Relaxed structures from a DFT study of S substituting for Si at the Σ5 (310)[001] symmetric tilt grain boundary in fluorite CoSi2

They can include metastable forms and reference structures, such as a clean host or a free molecule. Learned potentials proposed many of the starting structures, and made any amorphous part.

A periodic cell (Co58SSi115), relaxed in r2SCAN with the first 30 atoms held:
174
Lattice="10.6311 0 0 0 8.4046 0 0 0 24.8159" pbc="T T T"
Co 2.725 0.786 0.029
Si 3.656 7.072 0.006
Co 8.019 0.847 0.064
Si 0.061 6.964 0.959
Si 1.296 2.67 1.147
Si 9.299 2.707 1.142
Si 6.72 2.503 1.173
Si 3.938 2.69 1.153
Co 5.468 6.508 1.215
Co 7.831 4.404 1.833
Si 4.041 0.046 1.969
Si 6.635 0.032 1.978
Si 9.235 0.237 1.963
Si 1.421 0.259 1.953
Co 2.629 4.325 1.968
Co 8.079 4.057 22.852
Si 1.355 8.123 22.975
Si 9.35 8.109 22.986
Si 1.401 2.174 23.518
Si 9.254 2.189 23.509
Co 5.449 6.568 23.541
Si 6.733 2.352 23.583
Si 3.936 2.537 23.591
Co 0.077 6.292 23.7
Co 10.608 3.738 24.37
Si 6.377 4.64 24.621
Co 4.04 4.792 24.641
Si 8.87 5.306 24.746
Si 1.798 5.151 24.792
Si 7.248 7.15 24.793
Co 5.312 1.777 2.722
Co 10.61 1.856 2.799
Si 1.357 5.993 2.824
Si 9.263 5.997 2.781
Si 3.973 5.971 2.875
Si 6.678 6.009 3.002
Si 6.608 3.49 3.647
Si 9.239 3.535 3.608
Co 2.659 7.72 3.638
Si 1.341 3.51 3.667
Si 3.98 3.475 3.673
Co 8 7.727 3.666
Si 1.324 0.995 4.484
Si 4.003 0.984 4.505
Si 6.625 0.981 4.5
Si 9.307 1.006 4.486
Co 10.599 5.185 4.457
Co 5.301 5.158 4.558
Co 7.946 2.677 5.308
Si 1.327 6.858 5.325
Si 9.311 6.881 5.333
Co 2.659 2.651 5.356
Si 3.982 6.872 5.352
Si 6.638 6.882 5.366
Co 0.006 0.15 6.155
Co 5.327 0.16 6.218
Si 1.304 4.345 6.17
Si 3.974 4.327 6.213
Si 6.651 4.353 6.211
Si 9.287 4.359 6.161
Si 9.291 1.82 6.924
Si 1.326 1.824 7.029
Co 2.646 6.018 7.034
Co 7.984 6.066 7.023
Si 3.979 1.824 7.062
Si 6.666 1.839 7.067
Si 1.333 7.718 7.819
Si 9.29 7.769 7.83
Co 5.331 3.524 7.913
Co 10.601 3.504 7.881
Si 4.006 7.681 7.878
Si 6.66 7.735 7.91
Si 9.366 5.335 8.646
Si 1.298 5.237 8.694
Si 3.955 5.172 8.709
Si 6.73 5.158 8.692
Co 2.627 0.936 8.752
Co 8.036 1.041 8.812
Si 1.388 2.676 9.522
Si 3.934 2.697 9.501
S 9.352 2.651 9.456
Co 5.359 6.778 9.629
Co 10.623 7.075 9.554
Si 6.58 2.744 9.669
Si 3.985 0.072 10.347
Co 8.239 4.289 10.33
Si 6.626 0.093 10.38
Co 2.577 4.362 10.441
Si 1.291 0.295 10.575
Si 9.257 0.199 10.672
Si 1.363 6.205 11.1
Si 9.263 6.165 11.113
Co 5.179 1.808 11.154
Si 6.731 5.807 11.169
Si 3.912 6.065 11.174
Co 10.511 2.11 11.251
Co 0.042 4.643 12.012
Co 6.607 3.586 12.222
Si 4.269 3.761 12.214
Si 1.768 3.074 12.298
Si 3.373 1.25 12.384
Si 6.981 1.304 12.424
Co 7.923 7.567 12.441
Si 8.841 3.252 12.474
Co 2.592 7.562 12.462
Si 10.565 1.44 13.34
Co 5.165 1.876 13.624
Si 1.336 5.717 13.56
Si 6.685 5.702 13.556
Si 9.327 5.732 13.57
Si 3.903 5.902 13.572
Co 2.786 3.998 14.228
Co 7.981 4.089 14.403
Si 9.211 8.143 14.358
Si 1.386 8.172 14.366
Si 6.588 8.343 14.38
Si 3.989 8.367 14.385
Co 5.305 6.622 15.123
Si 1.363 2.401 15.171
Si 9.263 2.411 15.212
Co 0.023 6.556 15.218
Si 6.641 2.434 15.288
Si 3.948 2.399 15.404
Co 7.975 0.686 16.032
Si 1.391 4.871 16.02
Co 2.621 0.679 16.07
Si 4.007 4.916 16.055
Si 6.631 4.934 16.087
Si 9.282 4.903 16.078
Co 0.025 3.209 16.833
Si 1.323 7.4 16.919
Si 4.002 7.429 16.91
Si 6.625 7.424 16.896
Si 9.309 7.417 16.903
Co 5.313 3.255 16.971
Si 1.325 1.532 17.749
Si 6.648 1.541 17.743
Si 9.304 1.541 17.727
Co 2.68 5.737 17.724
Si 3.984 1.528 17.773
Co 7.958 5.761 17.754
Si 1.338 4.047 18.548
Si 9.3 4.043 18.533
Si 3.982 4.071 18.632
Si 6.649 4.086 18.62
Co 0.003 8.263 18.579
Co 5.322 8.259 18.602
Co 2.653 2.366 19.431
Co 7.974 2.382 19.426
Si 1.347 6.574 19.423
Si 9.303 6.584 19.423
Si 3.986 6.581 19.462
Si 6.657 6.593 19.471
Si 9.301 0.7 20.226
Co 10.616 4.87 20.211
Si 1.354 0.666 20.251
Si 4.008 0.713 20.3
Si 6.638 0.716 20.281
Co 5.311 4.895 20.334
Si 1.277 3.158 21.067
Si 3.922 3.243 21.11
Si 6.694 3.243 21.116
Si 9.329 3.174 21.084
Co 2.671 7.438 21.173
Co 8.027 7.468 21.161
Si 1.317 5.743 21.847
Si 6.732 5.71 21.899
Si 9.333 5.724 21.913
Co 10.629 1.367 21.96
Co 5.315 1.626 22.035
Si 3.958 5.661 22.059
Co 2.454 4.04 22.777
Si 4.028 8.316 22.782
Si 6.657 8.32 22.754

A periodic cell (Co58SSi115), relaxed in r2SCAN with the first 30 atoms held:
174
Lattice="10.6311 0 0 0 8.4046 0 0 0 24.8159" pbc="T T T"
Co 2.725 0.786 0.029
Si 3.656 7.072 0.006
Co 8.019 0.847 0.064
Si 0.061 6.964 0.959
Si 1.296 2.67 1.147
Si 9.299 2.707 1.142
Si 6.72 2.503 1.173
Si 3.938 2.69 1.153
Co 5.468 6.508 1.215
Co 7.831 4.404 1.833
Si 4.041 0.046 1.969
Si 6.635 0.032 1.978
Si 9.235 0.237 1.963
Si 1.421 0.259 1.953
Co 2.629 4.325 1.968
Co 8.079 4.057 22.852
Si 1.355 8.123 22.975
Si 9.35 8.109 22.986
Si 1.401 2.174 23.518
Si 9.254 2.189 23.509
Co 5.449 6.568 23.541
Si 6.733 2.352 23.583
Si 3.936 2.537 23.591
Co 0.077 6.292 23.7
Co 10.608 3.738 24.37
Si 6.377 4.64 24.621
Co 4.04 4.792 24.641
Si 8.87 5.306 24.746
Si 1.798 5.151 24.792
Si 7.248 7.15 24.793
Co 5.316 1.775 2.718
Co 10.606 1.851 2.805
Si 1.359 5.995 2.809
Si 9.258 6 2.772
Si 3.98 5.965 2.874
Si 6.68 6.008 3.004
Si 9.234 3.53 3.612
Co 2.658 7.715 3.63
Si 1.343 3.503 3.655
Si 3.988 3.472 3.665
Si 6.615 3.481 3.651
Co 8.003 7.724 3.671
Co 10.6 5.192 4.429
Si 1.313 0.981 4.493
Si 4.003 0.978 4.489
Si 6.625 0.973 4.503
Si 9.311 0.999 4.513
Co 5.312 5.147 4.562
Co 2.669 2.64 5.338
Co 7.945 2.663 5.319
Si 1.323 6.859 5.312
Si 3.986 6.864 5.334
Si 9.307 6.87 5.346
Si 6.649 6.869 5.378
Si 1.329 4.356 6.108
Si 9.286 4.352 6.133
Co 5.31 0.146 6.197
Co 10.629 0.127 6.183
Si 3.978 4.314 6.205
Si 6.652 4.34 6.227
Si 1.326 1.812 7.001
Si 9.278 1.809 7.011
Co 2.657 6.023 7.011
Co 8.001 6.044 7.044
Si 3.973 1.816 7.06
Si 6.644 1.822 7.063
Co 0.007 3.514 7.779
Si 1.329 7.705 7.83
Co 5.309 3.515 7.924
Si 3.988 7.694 7.863
Si 6.63 7.693 7.888
Si 9.327 7.725 7.909
Si 1.302 5.186 8.595
Co 2.597 0.948 8.75
Si 3.936 5.166 8.703
Si 6.707 5.158 8.695
Si 9.37 5.229 8.667
Co 7.968 0.953 8.771
Si 9.298 2.664 9.416
Si 1.297 2.705 9.486
Si 3.891 2.709 9.505
Si 6.661 2.728 9.644
Co 5.316 6.779 9.612
Co 0.094 6.984 9.643
Si 3.972 0.081 10.327
Si 6.599 0.093 10.371
Co 8.166 4.363 10.361
Co 2.533 4.384 10.459
Si 9.299 0.285 10.563
Si 1.272 0.414 10.568
Co 5.171 1.828 11.136
S 1.452 6.155 11.109
Si 9.157 6.247 11.117
Si 6.685 5.866 11.185
Si 4.002 6.027 11.196
Co 10.539 2.174 11.281
Co 0.067 4.758 11.931
Co 6.589 3.616 12.239
Si 4.234 3.73 12.225
Si 3.371 1.217 12.368
Si 6.967 1.342 12.409
Si 1.754 3.038 12.379
Si 8.851 3.31 12.402
Co 2.566 7.524 12.408
Co 7.897 7.639 12.437
Si 10.541 1.451 13.347
Co 5.15 1.868 13.619
Si 1.314 5.689 13.618
Si 6.681 5.734 13.565
Si 9.325 5.756 13.552
Si 3.892 5.904 13.581
Co 2.77 4.028 14.237
Si 1.373 8.18 14.338
Co 7.99 4.102 14.378
Si 9.189 8.166 14.365
Si 3.974 8.373 14.381
Si 6.574 8.371 14.378
Co 5.293 6.642 15.122
Si 1.356 2.419 15.171
Si 9.258 2.426 15.22
Co 0.006 6.573 15.213
Si 6.634 2.451 15.271
Si 3.941 2.416 15.4
Co 7.96 0.704 16.039
Si 1.373 4.887 16.048
Co 2.607 0.689 16.05
Si 4 4.933 16.062
Si 6.629 4.944 16.075
Si 9.279 4.91 16.071
Co 0.02 3.217 16.845
Si 1.315 7.412 16.914
Si 3.992 7.442 16.911
Si 6.615 7.437 16.895
Si 9.298 7.433 16.904
Co 5.308 3.269 16.963
Si 1.321 1.538 17.747
Si 6.638 1.557 17.745
Si 9.298 1.55 17.727
Co 2.673 5.751 17.732
Co 7.952 5.77 17.746
Si 3.977 1.537 17.762
Si 9.291 4.053 18.535
Si 1.335 4.055 18.555
Si 3.979 4.08 18.63
Si 6.645 4.093 18.616
Co 5.314 8.27 18.602
Co 10.629 8.269 18.579
Co 2.652 2.371 19.427
Co 7.97 2.389 19.427
Si 1.34 6.583 19.427
Si 9.297 6.588 19.421
Si 3.985 6.588 19.464
Si 6.652 6.6 19.468
Si 1.352 0.671 20.248
Si 9.296 0.706 20.226
Co 10.612 4.877 20.213
Si 4.004 0.719 20.301
Si 6.635 0.721 20.28
Co 5.31 4.9 20.333
Si 1.275 3.162 21.065
Si 3.921 3.247 21.109
Si 6.69 3.248 21.117
Si 9.328 3.177 21.085
Co 2.669 7.443 21.174
Co 8.024 7.471 21.16
Si 1.317 5.745 21.847
Si 6.731 5.712 21.898
Si 9.329 5.728 21.915
Co 10.628 1.368 21.96
Co 5.314 1.629 22.035
Si 3.956 5.664 22.057
Co 2.454 4.041 22.777
Si 4.028 8.317 22.782
Si 6.656 8.322 22.754

A slab (Co58SSi115, net moment 1.7 μB), relaxed in r2SCAN with the first 30 atoms held:
174
Lattice="10.6311 0 0 0 8.4046 0 0 0 37.41" pbc="T T F"
Co 8.067 4.074 16.045
Si 1.344 8.139 16.164
Si 9.346 8.125 16.172
Si 1.404 2.187 16.713
Si 9.239 2.201 16.705
Co 5.44 6.574 16.734
Si 6.723 2.365 16.77
Si 3.931 2.54 16.78
Co 0.066 6.302 16.896
Co 10.599 3.744 17.556
Si 6.369 4.648 17.812
Co 4.032 4.795 17.834
Si 8.862 5.316 17.937
Co 2.718 0.79 18.036
Si 1.79 5.16 17.973
Si 3.649 7.077 18.015
Si 7.239 7.159 17.986
Co 8.003 0.861 18.071
Si 0.05 6.97 18.975
Si 9.291 2.719 19.149
Si 6.713 2.516 19.182
Si 1.285 2.681 19.154
Si 3.923 2.696 19.159
Co 5.461 6.512 19.225
Co 7.825 4.416 19.842
Si 6.624 0.042 19.986
Si 4.031 0.055 19.976
Si 9.226 0.244 19.969
Si 1.411 0.268 19.961
Co 2.617 4.339 19.97
S 0.148 1.069 6.539
Co 5.272 1.548 6.795
Si 9.372 5.769 6.812
Si 4.007 5.62 6.879
Si 1.226 5.67 6.864
Co 2.64 4.068 7.56
Co 7.929 4.166 7.588
Si 1.492 8.04 7.599
Si 9.261 8.111 7.588
Si 3.987 8.297 7.577
Si 6.608 8.362 7.626
Co 5.338 6.606 8.301
Si 1.362 2.397 8.422
Si 3.981 2.427 8.415
Si 6.595 2.455 8.388
Si 9.125 2.554 8.51
Co 0.028 6.604 8.582
Co 2.647 0.697 9.238
Co 8.015 0.739 9.188
Si 1.376 4.9 9.281
Si 3.989 4.901 9.264
Si 6.618 4.947 9.256
Si 9.25 4.968 9.264
Co 10.612 3.224 10.012
Co 5.305 3.246 10.133
Si 4.03 7.425 10.056
Si 6.65 7.449 10.056
Si 1.358 7.454 10.169
Si 9.289 7.474 10.154
Si 3.983 1.546 10.919
Si 1.322 1.556 10.922
Si 6.656 1.56 10.911
Si 9.306 1.552 10.943
Co 2.705 5.768 10.947
Co 7.94 5.779 10.956
Si 1.335 4.063 11.743
Si 9.288 4.068 11.739
Si 3.985 4.069 11.811
Si 6.635 4.087 11.788
Co 0.011 8.29 11.809
Co 5.328 8.274 11.757
Co 2.652 2.374 12.603
Co 7.97 2.396 12.61
Si 1.357 6.593 12.64
Si 9.296 6.605 12.63
Si 3.996 6.603 12.673
Si 6.649 6.608 12.669
Si 9.289 0.717 13.444
Co 10.616 4.891 13.402
Si 1.365 0.686 13.466
Si 4.013 0.723 13.468
Si 6.628 0.731 13.462
Co 5.309 4.905 13.514
Si 1.275 3.173 14.249
Si 9.322 3.197 14.276
Si 3.923 3.25 14.291
Si 6.687 3.256 14.301
Co 2.678 7.456 14.378
Co 8.012 7.483 14.353
Si 6.724 5.72 15.089
Si 9.324 5.741 15.103
Si 1.318 5.757 15.052
Co 10.624 1.398 15.158
Co 5.31 1.634 15.22
Si 3.955 5.671 15.244
Si 6.649 8.331 15.947
Co 2.46 4.046 15.959
Si 4.024 8.333 15.984
Co 5.304 1.787 20.725
Co 10.595 1.866 20.807
Si 1.343 6.004 20.831
Si 9.252 6.011 20.798
Si 3.96 5.982 20.881
Si 6.672 6.018 21.014
Si 9.229 3.546 21.624
Co 2.646 7.728 21.644
Si 1.321 3.53 21.663
Si 3.978 3.489 21.665
Si 6.601 3.498 21.659
Co 7.989 7.737 21.682
Si 1.309 1.005 22.491
Si 3.985 0.998 22.503
Si 6.614 0.993 22.511
Si 9.291 1.024 22.507
Co 10.588 5.203 22.468
Co 5.29 5.163 22.566
Co 2.65 2.677 23.328
Co 7.937 2.69 23.322
Si 1.319 6.87 23.339
Si 3.961 6.874 23.354
Si 6.623 6.886 23.379
Si 9.28 6.878 23.367
Co 5.293 0.155 24.202
Co 10.616 0.16 24.159
Si 3.959 4.335 24.221
Si 6.621 4.341 24.232
Si 1.303 4.363 24.171
Si 9.281 4.357 24.179
Si 1.309 1.843 24.989
Si 9.273 1.843 25.01
Si 3.982 1.857 25.027
Si 6.614 1.855 25.036
Co 7.934 6.032 25.048
Co 2.647 6.025 25.055
Si 1.357 7.763 25.808
Si 9.239 7.758 25.816
Co 5.294 3.548 25.937
Co 10.622 3.508 25.879
Si 3.973 7.72 25.892
Si 6.587 7.699 25.916
Co 2.644 1.033 26.689
Co 7.925 0.999 26.707
Si 1.307 5.205 26.723
Si 9.295 5.204 26.677
Si 3.902 5.183 26.777
Si 6.67 5.194 26.771
Co 10.626 6.972 27.404
Si 9.303 2.638 27.535
Si 1.285 2.661 27.563
Si 3.955 2.695 27.564
Si 6.65 2.716 27.612
Co 5.243 6.834 27.668
Si 1.265 0.211 28.345
Si 6.637 0.119 28.397
Si 3.932 0.202 28.386
Si 9.239 0.172 28.419
Co 8.12 4.363 28.448
Co 2.523 4.35 28.566
Si 9.393 6.152 29.03
Si 1.228 6.143 29.167
Co 5.305 1.802 29.27
Co 10.578 1.846 29.299
Si 6.544 5.895 29.252
Si 3.789 6.162 29.254
Si 4.199 3.629 29.944
Co 10.582 4.327 30.049
Co 2.516 7.829 30.049
Si 8.759 2.903 30.141
Co 7.923 7.54 30.076
Si 1.772 2.87 30.151
Co 6.561 3.641 30.224
Si 6.992 1.158 30.643
Si 3.637 1.241 30.692
Si 8.256 5.232 30.916

A slab (Co58SSi115, net moment 0.9 μB), relaxed in r2SCAN with the first 30 atoms held:
174
Lattice="10.6311 0 0 0 8.4046 0 0 0 37.41" pbc="T T F"
Co 8.067 4.074 16.045
Si 1.344 8.139 16.164
Si 9.346 8.125 16.172
Si 1.404 2.187 16.713
Si 9.239 2.201 16.705
Co 5.44 6.574 16.734
Si 6.723 2.365 16.77
Si 3.931 2.54 16.78
Co 0.066 6.302 16.896
Co 10.599 3.744 17.556
Si 6.369 4.648 17.812
Co 4.032 4.795 17.834
Si 8.862 5.316 17.937
Co 2.718 0.79 18.036
Si 1.79 5.16 17.973
Si 3.649 7.077 18.015
Si 7.239 7.159 17.986
Co 8.003 0.861 18.071
Si 0.05 6.97 18.975
Si 9.291 2.719 19.149
Si 6.713 2.516 19.182
Si 1.285 2.681 19.154
Si 3.923 2.696 19.159
Co 5.461 6.512 19.225
Co 7.825 4.416 19.842
Si 6.624 0.042 19.986
Si 4.031 0.055 19.976
Si 9.226 0.244 19.969
Si 1.411 0.268 19.961
Co 2.617 4.339 19.97
Si 10.623 1.451 6.503
Co 5.287 1.532 6.809
Si 9.371 5.75 6.824
Si 1.227 5.724 6.862
Si 3.937 5.679 6.882
Co 2.613 4.083 7.545
Co 7.977 4.099 7.561
Si 1.393 8.197 7.587
Si 9.219 8.179 7.566
Si 3.965 8.306 7.597
Si 6.634 8.348 7.654
Co 5.323 6.604 8.299
Si 1.301 2.383 8.418
Si 3.968 2.435 8.4
Si 6.643 2.421 8.401
Si 9.284 2.429 8.398
Co -0.001 6.636 8.54
Si 3.979 4.898 9.248
Si 6.645 4.931 9.205
Si 9.268 4.924 9.246
Co 2.662 0.711 9.265
Co 7.988 0.727 9.275
Si 1.341 4.91 9.271
Co 5.308 3.253 10.104
Co 10.616 3.25 10.077
Si 4.024 7.426 10.056
Si 6.633 7.427 10.064
Si 1.349 7.459 10.143
Si 9.289 7.467 10.153
Si 1.318 1.561 10.93
Si 3.994 1.557 10.922
Si 6.642 1.574 10.928
Si 9.314 1.562 10.945
Co 2.695 5.769 10.935
Co 7.941 5.765 10.936
Si 1.345 4.071 11.759
Si 3.99 4.077 11.795
Si 6.628 4.087 11.775
Si 9.277 4.07 11.752
Co 0.015 8.284 11.82
Co 5.321 8.269 11.762
Co 2.665 2.381 12.606
Co 7.961 2.401 12.62
Si 1.354 6.592 12.634
Si 9.294 6.599 12.62
Si 3.992 6.599 12.668
Si 6.652 6.604 12.656
Si 9.287 0.722 13.434
Co 10.615 4.896 13.412
Si 1.37 0.692 13.461
Si 4.014 0.725 13.472
Si 6.625 0.729 13.463
Co 5.31 4.905 13.506
Si 1.278 3.175 14.248
Si 9.322 3.198 14.279
Si 3.928 3.255 14.292
Si 6.683 3.259 14.304
Co 8.012 7.484 14.347
Co 2.678 7.458 14.373
Si 6.72 5.721 15.085
Si 9.321 5.746 15.105
Si 1.323 5.762 15.054
Co 10.624 1.396 15.156
Co 5.31 1.634 15.222
Si 3.96 5.67 15.24
Si 6.65 8.329 15.945
Co 2.46 4.046 15.96
Si 4.025 8.332 15.982
Co 5.305 1.79 20.723
Co 10.595 1.864 20.808
Si 1.348 6.006 20.827
Si 9.245 6.012 20.79
Si 3.969 5.976 20.888
Si 6.663 6.01 21.019
Si 9.228 3.546 21.625
Co 2.643 7.726 21.649
Si 1.321 3.529 21.662
Si 3.979 3.489 21.666
Si 6.603 3.498 21.66
Co 7.992 7.737 21.677
Si 1.301 1.004 22.499
Si 3.981 0.998 22.488
Si 6.62 0.995 22.498
Si 9.287 1.027 22.51
Co 10.586 5.209 22.454
Co 5.294 5.151 22.59
Co 2.654 2.677 23.33
Co 7.934 2.692 23.331
Si 1.304 6.875 23.343
Si 3.955 6.859 23.352
Si 6.632 6.882 23.374
Si 9.291 6.889 23.363
Si 1.299 4.367 24.15
Co 5.294 0.157 24.173
Co 10.599 0.173 24.18
Si 9.287 4.363 24.17
Si 3.975 4.321 24.253
Si 6.614 4.337 24.274
Si 3.982 1.85 25.014
Si 6.606 1.846 25.018
Si 9.252 1.849 25.037
Si 1.301 1.852 24.985
Co 7.966 6.043 25.033
Co 2.626 6.009 25.059
Si 3.955 7.714 25.819
Si 1.335 7.755 25.814
Co 0 3.533 25.859
Si 6.612 7.702 25.871
Si 9.233 7.784 25.87
Co 5.297 3.492 26.018
Co 2.636 1.027 26.675
Si 6.713 5.178 26.741
Si 9.328 5.251 26.69
Co 7.855 1.04 26.763
Si 1.307 5.22 26.769
Si 3.882 5.152 26.764
Si 1.288 2.684 27.533
Si 9.278 2.694 27.481
Co 5.259 6.801 27.516
Co 0.018 7 27.471
Si 3.921 2.646 27.603
Si 6.631 2.744 27.76
Si 3.946 0.101 28.229
Si 6.538 0.09 28.365
Si 1.236 0.259 28.373
Co 8.165 4.428 28.447
Si 9.201 0.184 28.464
Co 2.583 4.318 28.65
Si 9.43 6.186 29.11
Co 10.509 1.915 29.223
Si 6.381 5.768 29.241
Si 1.312 6.221 29.246
Si 3.853 6.186 29.239
Co 4.861 1.579 29.667
Si 4.437 3.82 29.82
Co 6.58 3.4 30.023
Co 7.763 7.503 30.011
Co 2.694 7.972 29.96
Si 1.702 2.826 30.072
Si 8.764 2.921 30.136
Co 10.597 4.383 30.092
Si 6.901 1.154 30.573
Si 8.105 5.218 30.879
S 3.049 1.418 31.101

A slab (Co58SSi115, net moment 0.7 μB), relaxed in r2SCAN with the first 30 atoms held:
174
Lattice="10.6311 0 0 0 8.4046 0 0 0 37.41" pbc="T T F"
Co 8.067 4.074 16.045
Si 1.344 8.139 16.164
Si 9.346 8.125 16.172
Si 1.404 2.187 16.713
Si 9.239 2.201 16.705
Co 5.44 6.574 16.734
Si 6.723 2.365 16.77
Si 3.931 2.54 16.78
Co 0.066 6.302 16.896
Co 10.599 3.744 17.556
Si 6.369 4.648 17.812
Co 4.032 4.795 17.834
Si 8.862 5.316 17.937
Co 2.718 0.79 18.036
Si 1.79 5.16 17.973
Si 3.649 7.077 18.015
Si 7.239 7.159 17.986
Co 8.003 0.861 18.071
Si 0.05 6.97 18.975
Si 9.291 2.719 19.149
Si 6.713 2.516 19.182
Si 1.285 2.681 19.154
Si 3.923 2.696 19.159
Co 5.461 6.512 19.225
Co 7.825 4.416 19.842
Si 6.624 0.042 19.986
Si 4.031 0.055 19.976
Si 9.226 0.244 19.969
Si 1.411 0.268 19.961
Co 2.617 4.339 19.97
Si 10.623 1.452 6.503
Co 5.286 1.532 6.81
Si 9.371 5.75 6.824
Si 1.227 5.724 6.863
Si 3.936 5.68 6.882
Co 2.614 4.083 7.545
Co 7.977 4.099 7.562
Si 1.391 8.197 7.587
Si 9.221 8.179 7.566
Si 3.964 8.305 7.596
Si 6.634 8.348 7.654
Co 5.323 6.604 8.299
Si 1.301 2.383 8.418
Si 3.968 2.435 8.4
Si 6.642 2.421 8.401
Si 9.284 2.43 8.397
Co -0.001 6.636 8.541
Si 3.979 4.898 9.248
Si 6.645 4.932 9.205
Si 9.268 4.924 9.246
Co 2.662 0.711 9.265
Co 7.988 0.727 9.275
Si 1.341 4.91 9.271
Co 5.308 3.253 10.104
Co 10.616 3.25 10.077
Si 4.024 7.426 10.056
Si 6.633 7.428 10.064
Si 1.349 7.46 10.143
Si 9.289 7.467 10.154
Si 1.318 1.561 10.93
Si 3.994 1.557 10.922
Si 6.642 1.575 10.928
Si 9.314 1.562 10.945
Co 2.695 5.769 10.935
Co 7.941 5.765 10.937
Si 1.345 4.071 11.759
Si 3.99 4.077 11.795
Si 6.628 4.087 11.775
Si 9.278 4.07 11.752
Co 0.015 8.284 11.821
Co 5.321 8.269 11.762
Co 2.665 2.381 12.606
Co 7.961 2.401 12.62
Si 1.354 6.592 12.634
Si 9.294 6.599 12.62
Si 3.992 6.599 12.668
Si 6.652 6.604 12.656
Si 9.287 0.722 13.434
Co 10.615 4.896 13.412
Si 1.37 0.692 13.461
Si 4.014 0.725 13.472
Si 6.625 0.729 13.463
Co 5.31 4.905 13.506
Si 1.278 3.175 14.248
Si 9.322 3.198 14.279
Si 3.928 3.255 14.292
Si 6.683 3.259 14.304
Co 8.012 7.484 14.347
Co 2.679 7.458 14.373
Si 6.72 5.721 15.085
Si 9.321 5.746 15.105
Si 1.323 5.762 15.054
Co 10.624 1.396 15.156
Co 5.31 1.634 15.222
Si 3.96 5.67 15.24
Si 6.65 8.329 15.946
Co 2.46 4.046 15.96
Si 4.025 8.332 15.982
Co 5.303 1.788 20.724
Co 10.597 1.864 20.808
Si 1.344 6.004 20.83
Si 9.248 6.012 20.793
Si 3.964 5.978 20.883
Si 6.668 6.015 21.016
Si 9.23 3.545 21.62
Co 2.643 7.728 21.641
Si 1.321 3.529 21.664
Si 3.974 3.486 21.671
Si 6.602 3.496 21.659
Co 7.992 7.736 21.681
Si 1.302 0.998 22.5
Si 3.979 1 22.496
Si 6.615 0.992 22.506
Si 9.294 1.021 22.508
Co 10.584 5.205 22.46
Co 5.292 5.157 22.576
Co 2.642 2.672 23.339
Co 7.944 2.686 23.318
Si 1.304 6.877 23.335
Si 3.959 6.871 23.343
Si 6.627 6.883 23.376
Si 9.282 6.881 23.373
Co 5.288 0.153 24.187
Co 10.603 0.162 24.177
Si 3.968 4.319 24.228
Si 6.629 4.339 24.238
Si 1.298 4.369 24.164
Si 9.281 4.361 24.177
Si 1.295 1.846 25.005
Si 3.962 1.834 25.035
Si 6.628 1.83 25.019
Si 9.27 1.852 25.026
Co 2.637 6.032 25.032
Co 7.946 6.04 25.05
Si 1.313 7.729 25.837
Co 5.324 3.489 25.935
Co 10.622 3.539 25.879
Si 3.955 7.726 25.857
Si 6.606 7.716 25.891
Si 9.242 7.771 25.862
Co 2.597 0.997 26.713
Co 7.914 1.033 26.74
Si 1.317 5.225 26.738
Si 3.962 5.189 26.676
Si 6.662 5.18 26.746
Si 9.282 5.213 26.704
Si 3.978 2.604 27.531
Si 1.289 2.669 27.549
Si 9.284 2.683 27.504
Co 10.605 6.962 27.486
Co 5.262 6.869 27.592
Si 6.59 2.701 27.722
Si 3.874 0.139 28.359
Si 6.587 0.143 28.357
Si 1.185 0.251 28.426
Co 2.736 4.304 28.409
Si 9.2 0.206 28.492
Co 8.092 4.366 28.456
Si 3.789 6.136 29.122
Si 9.295 6.194 29.078
Si 6.391 5.792 29.229
Co 10.49 1.999 29.294
Si 1.177 5.963 29.265
Co 5.144 1.683 29.422
Si 4.346 3.769 29.806
Si 1.386 3.501 29.912
Co 2.512 7.698 29.969
Co 6.51 3.525 30.133
Co 7.73 7.531 30.051
Si 8.669 2.913 30.219
Co 10.15 4.557 30.353
Si 6.971 1.195 30.671
S 3.722 0.776 30.761
Si 7.961 5.25 30.931
